Relaxed structures: Pm-3n Nb3Pt(100) on P-3m1 PdTe2(0001)

5 cells of Nb3Pt(100) on 9 of PdTe2(0001), with [011] along [1-100]; the film is strained by +0.1% and −3.7% in the plane and +1.7% along its normal. The learned potential PET-MAD placed the film on the substrate, for up to three pairs of terminations. DFT then relaxed up to 6 Å on each side of the interface, with the rest of the substrate held and the rest of the film rigid, and the same atoms of each slab alone.

The interface (75 Nb, 27 Pd, 25 Pt and 54 Te atoms), relaxed in r2SCAN+rVV10:
181
Lattice="0 7.0247 0 -18.2506 -3.5123 0 0 0 40.32" pbc="T T F"
Te -16.225 -2.342 7.08
Te -12.169 -2.342 7.08
Te -14.197 1.171 7.08
Te -10.141 1.171 7.08
Te -6.085 1.171 7.08
Te -2.03 1.171 7.08
Te -8.113 4.683 7.08
Te -4.058 4.683 7.08
Te -0.002 4.683 7.08
Pd -16.224 -0.001 8.449
Pd -12.169 -0.001 8.449
Pd -8.113 -0.001 8.449
Pd -4.057 -0.001 8.449
Pd -0.002 -0.001 8.449
Pd -14.197 3.511 8.449
Pd -10.141 3.511 8.449
Pd -6.085 3.511 8.449
Pd -2.03 3.511 8.449
Te -14.198 -1.171 9.792
Te -10.142 -1.171 9.792
Te -6.087 -1.171 9.792
Te -16.226 2.341 9.792
Te -12.17 2.341 9.792
Te -8.115 2.341 9.792
Te -4.059 2.341 9.792
Te -0.003 2.341 9.792
Te -2.031 5.853 9.792
Te -16.223 -2.342 12.254
Te -12.167 -2.342 12.254
Te -14.195 1.171 12.254
Te -10.139 1.171 12.254
Te -6.083 1.171 12.254
Te -2.028 1.171 12.254
Te -8.111 4.683 12.254
Te -4.056 4.683 12.254
Te 0 4.683 12.254
Pd -16.223 0 13.621
Pd -12.167 0 13.621
Pd -8.111 0 13.621
Pd -4.056 0 13.621
Pd 0 0 13.621
Pd -14.195 3.512 13.621
Pd -10.139 3.512 13.621
Pd -6.083 3.512 13.621
Pd -2.028 3.512 13.621
Te -14.195 -1.171 14.989
Te -10.139 -1.171 14.989
Te -6.083 -1.171 14.989
Te -16.223 2.342 14.989
Te -12.167 2.342 14.989
Te -8.111 2.342 14.989
Te -4.056 2.342 14.989
Te 0 2.342 14.989
Te -2.028 5.854 14.989
Te -12.125 -2.232 17.266
Te -0.018 4.625 17.285
Te -3.97 4.676 17.251
Te -16.265 -2.355 17.376
Te -6.04 1.141 17.377
Te -2.058 1.131 17.389
Te -8.166 4.559 17.417
Te -14.103 1.48 17.469
Te -10.124 1.353 17.63
Pd -16.121 0.063 18.512
Pd -5.977 3.516 18.619
Pd -1.926 3.513 18.648
Pd -12.159 0.049 18.736
Pd -8.088 -0.041 18.691
Pd -0.093 6.951 18.665
Pd -4.109 -0.087 18.751
Pd -14.234 3.791 18.838
Pd -10.245 3.693 18.917
Te -14.211 -0.823 20.255
Te -6.114 5.588 20.294
Te -10.01 -1.027 20.352
Te -16.804 1.851 20.419
Te -3.736 2.915 20.407
Te -17.985 -1.69 20.622
Te -12.419 3.018 20.642
Te -2.193 6.444 20.604
Te -7.409 1.704 20.724
Nb -15.519 -2.93 21.649
Nb -4.662 0.606 21.64
Nb -1.081 4.064 21.56
Nb -11.995 0.473 21.666
Nb -8.251 4.198 21.703
Nb -1.87 1.482 22.791
Nb -12.82 -2.042 22.934
Nb -0.028 6.708 22.927
Nb -14.598 -0.296 23.014
Nb -7.312 -0.299 23.007
Nb -9.192 1.489 22.99
Nb -5.499 4.981 23.013
Pt -10.076 -1.176 23.131
Pt -13.755 2.305 23.119
Nb -10.953 3.178 23.09
Pt -17.303 -1.138 23.195
Nb -16.445 1.466 23.156
Pt -6.383 2.397 23.203
Nb -3.655 3.217 23.159
Pt -2.825 5.835 23.197
Nb -15.527 -2.928 24.278
Nb -11.871 0.598 24.312
Nb -4.578 0.592 24.29
Nb -8.245 4.103 24.302
Nb -0.914 4.119 24.255
Nb -10.969 -2.044 25.621
Pt -13.7 -1.168 25.595
Pt -6.389 -1.169 25.601
Nb -9.14 -0.286 25.609
Nb -1.835 -0.283 25.588
Nb -14.611 1.471 25.64
Nb -7.31 1.464 25.614
Nb -0.022 1.465 25.576
Pt -2.716 2.332 25.614
Pt -17.363 2.358 25.646
Nb -12.787 3.224 25.579
Nb -16.438 -0.296 25.673
Pt -10.027 2.339 25.659
Nb -5.486 3.224 25.666
Nb -3.66 4.984 25.674
Nb -15.52 -2.915 26.917
Nb -11.883 0.587 26.939
Nb -4.575 0.593 26.928
Nb -8.211 4.114 26.932
Nb -0.925 4.095 26.93
Nb -12.787 -2.039 28.225
Pt -17.346 -1.161 28.227
Pt -10.046 -1.161 28.227
Nb -14.611 -0.29 28.224
Nb -7.311 -0.29 28.224
Nb -16.437 1.473 28.225
Nb -9.136 1.473 28.225
Nb -1.836 1.473 28.225
Pt -13.696 2.351 28.227
Pt -6.396 2.351 28.227
Nb -10.961 3.222 28.224
Nb -3.66 3.222 28.224
Nb -5.486 4.986 28.225
Pt -2.746 5.863 28.227
Nb -0.01 6.735 28.224
Nb -15.525 -2.922 29.568
Nb -11.875 0.59 29.568
Nb -4.575 0.59 29.568
Nb -8.225 4.103 29.568
Nb -0.925 4.103 29.568
Nb -10.969 -2.032 30.792
Pt -13.698 -1.163 30.783
Pt -6.398 -1.163 30.783
Nb -16.426 -0.29 30.795
Nb -9.125 -0.29 30.795
Nb -1.825 -0.289 30.795
Nb -14.619 1.48 30.792
Nb -7.319 1.48 30.792
Nb -0.019 1.48 30.792
Pt -17.348 2.349 30.783
Pt -10.048 2.349 30.783
Pt -2.748 2.349 30.783
Nb -12.775 3.223 30.795
Nb -5.475 3.223 30.795
Nb -3.669 4.992 30.792
Nb -15.522 -2.916 32.263
Nb -11.872 0.597 32.263
Nb -4.572 0.597 32.263
Nb -8.222 4.109 32.263
Nb -0.922 4.109 32.263
Nb -12.819 -2.028 33.313
Pt -17.35 -1.162 33.262
Pt -10.05 -1.162 33.262
Nb -14.578 -0.298 33.308
Nb -7.278 -0.298 33.308
Nb -16.469 1.484 33.313
Nb -9.168 1.484 33.313
Nb -1.868 1.484 33.313
Pt -13.7 2.35 33.262
Pt -6.4 2.35 33.262
Nb -18.228 3.215 33.308
Nb -10.928 3.215 33.308
Nb -3.628 3.215 33.308
Nb -5.518 4.997 33.313
Pt -2.75 5.862 33.262

The strained slab of Pm-3n Nb3Pt(100) alone (75 Nb and 25 Pt atoms), relaxed in r2SCAN+rVV10:
100
Lattice="0 7.0247 0 -18.2506 -3.5123 0 0 0 25.6" pbc="T T F"
Nb -15.485 -2.924 7.048
Nb -11.835 0.589 7.048
Nb -4.535 0.589 7.048
Nb -8.185 4.101 7.048
Nb -0.885 4.101 7.048
Pt -17.31 -1.167 8.121
Pt -10.01 -1.167 8.121
Pt -13.66 2.346 8.121
Pt -6.36 2.346 8.121
Pt -2.71 5.858 8.121
Nb -12.775 -2.014 8.258
Nb -14.548 -0.317 8.258
Nb -7.247 -0.317 8.258
Nb -16.425 1.499 8.258
Nb -9.125 1.499 8.258
Nb -1.825 1.499 8.258
Nb -18.198 3.195 8.258
Nb -10.898 3.195 8.258
Nb -3.598 3.195 8.258
Nb -5.475 5.011 8.258
Nb -15.486 -2.922 9.534
Nb -11.836 0.59 9.534
Nb -4.535 0.59 9.534
Nb -8.185 4.102 9.534
Nb -0.885 4.102 9.534
Nb -18.225 -2.041 10.779
Nb -10.925 -2.041 10.779
Nb -16.398 -0.29 10.778
Nb -9.098 -0.29 10.778
Nb -1.798 -0.29 10.778
Nb -14.575 1.471 10.779
Nb -7.275 1.471 10.779
Nb -12.748 3.223 10.778
Nb -5.448 3.223 10.778
Nb -3.624 4.983 10.78
Pt -13.661 -1.166 10.857
Pt -6.361 -1.166 10.857
Pt -17.311 2.347 10.857
Pt -10.011 2.347 10.857
Pt -2.711 2.347 10.857
Nb -15.487 -2.922 12.148
Nb -11.837 0.59 12.148
Nb -4.537 0.59 12.148
Nb -8.187 4.102 12.148
Nb -0.886 4.102 12.148
Nb -12.75 -2.041 13.419
Pt -17.31 -1.163 13.42
Pt -10.009 -1.163 13.42
Nb -14.574 -0.292 13.418
Nb -7.274 -0.292 13.418
Nb -16.4 1.471 13.419
Nb -9.1 1.471 13.419
Nb -1.799 1.471 13.419
Pt -13.659 2.349 13.42
Pt -6.359 2.349 13.42
Nb -18.224 3.22 13.418
Nb -10.924 3.22 13.418
Nb -3.624 3.22 13.418
Nb -5.449 4.984 13.419
Pt -2.709 5.861 13.42
Nb -15.488 -2.924 14.762
Nb -11.838 0.588 14.762
Nb -4.538 0.588 14.762
Nb -8.188 4.101 14.762
Nb -0.888 4.101 14.762
Nb -18.233 -2.034 15.985
Nb -10.932 -2.034 15.985
Pt -13.661 -1.165 15.977
Pt -6.361 -1.165 15.977
Nb -16.389 -0.292 15.989
Nb -9.089 -0.292 15.989
Nb -1.788 -0.291 15.989
Nb -14.583 1.478 15.985
Nb -7.282 1.478 15.985
Pt -17.311 2.347 15.977
Pt -10.011 2.347 15.977
Pt -2.711 2.347 15.977
Nb -12.739 3.221 15.989
Nb -5.438 3.221 15.989
Nb -3.632 4.991 15.985
Nb -15.485 -2.918 17.457
Nb -11.835 0.594 17.457
Nb -4.535 0.595 17.457
Nb -8.185 4.107 17.457
Nb -0.885 4.107 17.457
Nb -12.782 -2.03 18.506
Pt -17.314 -1.164 18.455
Pt -10.013 -1.164 18.455
Nb -14.541 -0.3 18.502
Nb -7.241 -0.3 18.502
Nb -16.432 1.482 18.506
Nb -9.132 1.482 18.506
Nb -1.831 1.482 18.506
Pt -13.664 2.348 18.455
Pt -6.363 2.348 18.455
Nb -18.191 3.212 18.502
Nb -10.891 3.213 18.502
Nb -3.591 3.212 18.502
Nb -5.482 4.995 18.506
Pt -2.713 5.86 18.455

The interface (75 Nb, 27 Pd, 25 Pt and 54 Te atoms), relaxed in r2SCAN+rVV10:
181
Lattice="0 7.0247 0 -18.2506 -3.5123 0 0 0 40.32" pbc="T T F"
Te -16.225 -2.342 6.762
Te -12.169 -2.342 6.762
Te -14.197 1.171 6.762
Te -10.141 1.171 6.762
Te -6.085 1.171 6.762
Te -2.03 1.171 6.762
Te -8.113 4.683 6.762
Te -4.058 4.683 6.762
Te -0.002 4.683 6.762
Pd -16.224 -0.001 8.131
Pd -12.169 -0.001 8.131
Pd -8.113 -0.001 8.131
Pd -4.057 -0.001 8.131
Pd -0.002 -0.001 8.131
Pd -14.197 3.511 8.131
Pd -10.141 3.511 8.131
Pd -6.085 3.511 8.131
Pd -2.03 3.511 8.131
Te -14.198 -1.171 9.473
Te -10.142 -1.171 9.473
Te -6.087 -1.171 9.473
Te -16.226 2.341 9.473
Te -12.17 2.341 9.473
Te -8.115 2.341 9.473
Te -4.059 2.341 9.473
Te -0.003 2.341 9.473
Te -2.031 5.853 9.473
Te -16.223 -2.342 11.936
Te -12.167 -2.342 11.936
Te -14.195 1.171 11.936
Te -10.139 1.171 11.936
Te -6.083 1.171 11.936
Te -2.028 1.171 11.936
Te -8.111 4.683 11.936
Te -4.056 4.683 11.936
Te 0 4.683 11.936
Pd -16.223 0 13.303
Pd -12.167 0 13.303
Pd -8.111 0 13.303
Pd -4.056 0 13.303
Pd 0 0 13.303
Pd -14.195 3.512 13.303
Pd -10.139 3.512 13.303
Pd -6.083 3.512 13.303
Pd -2.028 3.512 13.303
Te -14.195 -1.171 14.67
Te -10.139 -1.171 14.67
Te -6.083 -1.171 14.67
Te -16.223 2.342 14.67
Te -12.167 2.342 14.67
Te -8.111 2.342 14.67
Te -4.056 2.342 14.67
Te 0 2.342 14.67
Te -2.028 5.854 14.67
Te -16.196 -2.276 16.838
Te -6.011 1.292 16.892
Te -8.19 4.755 16.925
Te -14.07 1.226 17.041
Te -2.101 1.048 17.125
Te -10.215 1.124 17.075
Te -12.185 4.64 17.131
Te -0.152 4.584 17.084
Te -3.928 4.647 17.218
Pd -16.19 -0.029 18.261
Pd -8.076 0.033 18.264
Pd -6.1 3.542 18.316
Pd -0.021 6.964 18.297
Pd -10.176 3.522 18.4
Pd -14.218 3.555 18.414
Pd -12.119 -0.004 18.548
Pd -4.086 0.028 18.527
Pd -2.044 3.374 18.674
Te -16.29 2.277 19.571
Te -6.129 -1.156 19.654
Te -8.175 2.315 19.661
Te -18.066 -1.326 19.813
Te -14.185 -1.091 19.853
Te -9.865 -1.181 20.154
Te -4.226 2.393 20.214
Te -12.167 2.467 20.412
Te -1.831 5.827 20.486
Nb -4.287 -0.113 21.793
Nb -11.731 -0.038 21.827
Nb -15.175 3.334 21.995
Nb -0.732 3.501 22.015
Nb -2.353 1.524 22.147
Nb -9.785 1.587 22.057
Nb -17.151 1.694 22.194
Nb -7.941 3.385 22.211
Pt -10.746 4.229 22.238
Pt -3.471 4.245 22.245
Pt -17.918 -2.734 22.278
Nb -13.406 -1.959 22.329
Pt -14.433 0.712 22.292
Pt -7.051 0.744 22.329
Nb -6.178 5.167 22.312
Nb -8.997 -1.025 23.219
Nb -5.169 2.449 23.216
Nb -16.215 -1.014 23.258
Nb -12.525 2.431 23.36
Nb -1.65 6.006 23.391
Pt -10.737 0.699 24.623
Pt -3.45 0.718 24.646
Nb -11.635 -1.902 24.72
Nb -13.447 -0.153 24.735
Nb -6.136 -0.13 24.727
Pt -18.056 0.721 24.679
Nb -15.316 1.592 24.714
Nb -8.012 1.588 24.72
Nb -0.679 1.627 24.712
Nb -17.092 3.374 24.723
Nb -9.804 3.361 24.702
Nb -2.508 3.354 24.693
Pt -14.412 4.193 24.71
Pt -7.08 4.223 24.732
Nb -4.338 5.125 24.71
Nb -16.201 -1.029 25.934
Nb -8.897 -1.033 25.924
Nb -5.26 2.484 25.927
Nb -12.548 2.478 25.979
Nb -1.602 6.003 25.991
Pt -18.034 -2.793 27.294
Nb -13.471 -1.919 27.294
Nb -11.644 -0.155 27.295
Nb -4.344 -0.155 27.295
Pt -14.384 0.719 27.294
Pt -7.083 0.719 27.294
Nb -17.121 1.594 27.294
Nb -9.821 1.594 27.294
Nb -2.521 1.594 27.294
Nb -15.294 3.357 27.295
Nb -7.994 3.357 27.295
Nb -0.694 3.357 27.295
Pt -10.734 4.231 27.294
Pt -3.433 4.231 27.294
Nb -6.171 5.106 27.294
Nb -16.21 -1.039 28.568
Nb -8.91 -1.039 28.568
Nb -12.56 2.474 28.568
Nb -5.26 2.474 28.568
Nb -1.61 5.986 28.568
Nb -11.652 -1.927 29.923
Nb -13.475 -0.158 29.924
Nb -6.175 -0.158 29.924
Pt -18.034 0.716 29.859
Pt -10.734 0.716 29.859
Pt -3.434 0.716 29.859
Nb -15.302 1.585 29.923
Nb -8.002 1.585 29.923
Nb -0.702 1.585 29.923
Nb -17.125 3.354 29.924
Nb -9.825 3.354 29.924
Nb -2.525 3.355 29.924
Pt -14.384 4.229 29.859
Pt -7.084 4.229 29.859
Nb -4.352 5.097 29.923
Nb -16.216 -1.047 31.18
Nb -8.916 -1.047 31.18
Nb -12.566 2.465 31.18
Nb -5.266 2.465 31.18
Nb -1.616 5.977 31.18
Nb -13.498 -1.927 32.423
Nb -11.631 -0.146 32.418
Nb -4.331 -0.146 32.418
Nb -17.148 1.585 32.423
Nb -9.848 1.585 32.423
Nb -2.548 1.585 32.423
Nb -15.281 3.366 32.418
Nb -7.981 3.366 32.418
Nb -0.681 3.366 32.418
Nb -6.198 5.097 32.423
Pt -18.045 -2.8 32.518
Pt -14.395 0.712 32.518
Pt -7.095 0.712 32.518
Pt -10.745 4.224 32.518
Pt -3.444 4.224 32.518
Nb -16.226 -1.043 33.626
Nb -8.926 -1.043 33.626
Nb -12.576 2.469 33.626
Nb -5.276 2.469 33.626
Nb -1.625 5.982 33.626

The strained slab of Pm-3n Nb3Pt(100) alone (75 Nb and 25 Pt atoms), relaxed in r2SCAN+rVV10:
100
Lattice="0 7.0247 0 -18.2506 -3.5123 0 0 0 25.6" pbc="T T F"
Nb -13.473 -1.931 7.053
Nb -11.619 -0.16 7.054
Nb -4.318 -0.161 7.052
Nb -17.124 1.582 7.053
Nb -9.822 1.581 7.053
Nb -2.522 1.581 7.054
Nb -15.268 3.351 7.054
Nb -7.968 3.352 7.053
Nb -0.668 3.352 7.053
Nb -6.173 5.094 7.055
Pt -18.021 -2.802 7.174
Pt -14.371 0.71 7.174
Pt -7.071 0.71 7.174
Pt -10.721 4.222 7.173
Pt -3.421 4.223 7.174
Nb -16.196 -1.046 8.098
Nb -8.896 -1.046 8.099
Nb -12.545 2.466 8.099
Nb -5.245 2.466 8.098
Nb -1.596 5.978 8.099
Pt -18.021 0.71 9.549
Pt -10.721 0.71 9.549
Pt -3.421 0.71 9.549
Pt -14.371 4.223 9.549
Pt -7.071 4.222 9.549
Nb -11.657 -1.931 9.627
Nb -13.435 -0.161 9.627
Nb -6.135 -0.161 9.627
Nb -15.307 1.581 9.627
Nb -8.007 1.581 9.627
Nb -0.706 1.581 9.627
Nb -17.085 3.352 9.627
Nb -9.785 3.352 9.627
Nb -2.485 3.352 9.627
Nb -4.356 5.094 9.627
Nb -16.196 -1.046 10.822
Nb -8.896 -1.046 10.822
Nb -12.546 2.467 10.822
Nb -5.246 2.467 10.822
Nb -1.595 5.979 10.822
Pt -18.021 -2.802 12.179
Nb -13.459 -1.927 12.179
Nb -11.632 -0.164 12.18
Nb -4.331 -0.164 12.18
Pt -14.371 0.711 12.179
Pt -7.071 0.711 12.179
Nb -17.109 1.585 12.179
Nb -9.809 1.585 12.179
Nb -2.508 1.585 12.179
Nb -15.282 3.349 12.18
Nb -7.981 3.349 12.18
Nb -0.681 3.349 12.18
Pt -10.721 4.223 12.179
Pt -3.421 4.223 12.179
Nb -6.158 5.098 12.179
Nb -16.198 -1.047 13.453
Nb -8.897 -1.047 13.453
Nb -12.547 2.465 13.453
Nb -5.247 2.465 13.453
Nb -1.597 5.977 13.453
Pt -18.022 0.708 14.744
Pt -10.721 0.708 14.744
Pt -3.421 0.708 14.744
Pt -14.371 4.22 14.744
Pt -7.071 4.22 14.744
Nb -11.639 -1.936 14.808
Nb -13.462 -0.166 14.809
Nb -6.162 -0.166 14.809
Nb -15.29 1.577 14.808
Nb -7.989 1.577 14.808
Nb -0.689 1.577 14.808
Nb -17.113 3.346 14.809
Nb -9.812 3.346 14.809
Nb -2.512 3.346 14.809
Nb -4.339 5.089 14.808
Nb -16.204 -1.056 16.065
Nb -8.903 -1.056 16.065
Nb -12.553 2.456 16.065
Nb -5.253 2.456 16.065
Nb -1.603 5.969 16.065
Nb -13.486 -1.936 17.308
Nb -11.618 -0.155 17.303
Nb -4.318 -0.155 17.303
Nb -17.136 1.576 17.308
Nb -9.835 1.576 17.308
Nb -2.535 1.576 17.308
Nb -15.268 3.357 17.303
Nb -7.968 3.357 17.303
Nb -0.668 3.357 17.303
Nb -6.185 5.089 17.308
Pt -18.032 -2.809 17.403
Pt -14.382 0.704 17.403
Pt -7.082 0.704 17.403
Pt -10.732 4.216 17.403
Pt -3.432 4.216 17.403
Nb -16.213 -1.052 18.511
Nb -8.913 -1.052 18.511
Nb -12.563 2.461 18.511
Nb -5.263 2.461 18.511
Nb -1.613 5.973 18.511
